Relaxed structures: In(101) on MoC(10−10) (tungsten carbide structure)

The metal film is strained to fit the substrate, and the learned potential PET-MAD placed it. DFT then relaxed the substrate's upper half and the film's two nearest planes, with the rest of the film rigid.

The strained film alone (28 In atoms), relaxed in r2SCAN+rVV10:
28
Lattice="-5.8119 0 0 2.906 -11.2595 0 0 0 29.8351" pbc="T T F"
In 1.34 -10.261 15.983
In -1.559 -8.667 15.951
In 1.326 -7.071 15.959
In -1.555 -5.458 15.951
In -4.487 -3.876 15.975
In -1.565 -2.236 15.974
In -4.485 -0.638 15.969
In 0.886 -7.06 18.94
In 0.86 -10.275 18.96
In -2.029 -8.664 18.955
In -2.022 -5.445 18.955
In 0.881 -3.844 18.956
In -2.044 -2.228 18.959
In -4.95 -0.626 18.955
In -1.24 -10.273 21.664
In 1.666 -8.664 21.664
In -1.24 -7.056 21.664
In -4.146 -5.447 21.664
In -1.24 -3.839 21.664
In -4.146 -2.23 21.664
In -1.24 -0.622 21.664
In -2.989 -10.273 24.363
In -0.083 -8.664 24.363
In -2.989 -7.056 24.363
In -0.083 -5.447 24.363
In -2.989 -3.839 24.363
In -0.083 -2.23 24.363
In -2.989 -0.622 24.363

The substrate's slab alone (32 C and 32 Mo atoms), relaxed in r2SCAN+rVV10:
64
Lattice="-5.8119 0 0 2.906 -11.2595 0 0 0 29.8351" pbc="T T F"
C -2.901 -8.444 5.5
C 0.005 -8.444 5.5
C -2.901 -5.629 5.5
C 0.005 -5.629 5.5
C -2.901 -2.814 5.5
C 0.005 -2.814 5.5
C -5.807 0.001 5.5
C -2.901 0.001 5.5
Mo -1.448 -9.851 5.885
Mo 1.458 -9.851 5.885
Mo -1.448 -7.036 5.885
Mo 1.458 -7.036 5.885
Mo -4.354 -4.221 5.885
Mo -1.448 -4.221 5.885
Mo -4.354 -1.406 5.885
Mo -1.448 -1.406 5.885
Mo -2.906 -8.445 8.004
Mo 0 -8.445 8.004
Mo -2.906 -5.63 8.004
Mo 0 -5.63 8.004
Mo -2.906 -2.815 8.004
Mo 0 -2.815 8.004
Mo -2.906 0 8.004
Mo 0 0 8.004
C -1.453 -9.852 8.832
C 1.453 -9.852 8.832
C -1.453 -7.037 8.832
C 1.453 -7.037 8.832
C -4.359 -4.222 8.832
C -1.453 -4.222 8.832
C -4.359 -1.407 8.832
C -1.453 -1.407 8.832
Mo -1.453 -8.445 10.521
Mo 1.453 -8.445 10.521
Mo -1.454 -5.631 10.521
Mo 1.453 -5.631 10.521
Mo -4.359 -2.816 10.521
Mo -1.453 -2.816 10.521
Mo -4.359 -0.001 10.521
Mo -1.453 -0.001 10.521
C -2.907 -9.853 11.345
C -0.001 -9.853 11.345
C -2.907 -7.038 11.345
C -0.001 -7.038 11.345
C -2.907 -4.224 11.345
C -0.001 -4.224 11.345
C -2.907 -1.409 11.345
C -0.001 -1.409 11.345
Mo -2.907 -8.447 13.057
Mo -0.001 -8.447 13.057
Mo -2.907 -5.632 13.057
Mo -0.001 -5.632 13.057
Mo -2.907 -2.817 13.057
Mo -0.001 -2.817 13.057
Mo -2.907 -0.002 13.057
Mo -0.001 -0.002 13.057
C -1.454 -9.854 13.648
C 1.452 -9.854 13.648
C -1.454 -7.039 13.648
C 1.452 -7.039 13.648
C -4.36 -4.224 13.648
C -1.454 -4.224 13.648
C -4.36 -1.41 13.648
C -1.454 -1.41 13.648

The strained film alone (28 In atoms), relaxed in r2SCAN+rVV10:
28
Lattice="-5.8119 0 0 2.906 -11.2595 0 0 0 29.8351" pbc="T T F"
In 2.134 -10.3 15.893
In -0.772 -8.691 15.893
In -3.678 -7.083 15.893
In -0.772 -5.474 15.893
In -3.678 -3.866 15.893
In -0.772 -2.257 15.893
In -3.678 -0.649 15.893
In 0.234 -10.276 18.625
In -2.672 -8.667 18.625
In 0.234 -7.059 18.625
In -2.672 -5.45 18.625
In 0.234 -3.842 18.625
In -2.672 -2.233 18.625
In -5.578 -0.625 18.625
In -1.51 -10.277 21.282
In 1.396 -8.669 21.282
In -1.51 -7.06 21.282
In 1.396 -5.452 21.282
In -1.51 -3.843 21.282
In -4.415 -2.235 21.282
In -1.51 -0.626 21.282
In 2.553 -10.277 23.981
In -0.353 -8.669 23.981
In -3.259 -7.06 23.981
In -0.353 -5.452 23.981
In -3.259 -3.843 23.981
In -0.353 -2.235 23.981
In -3.259 -0.626 23.981
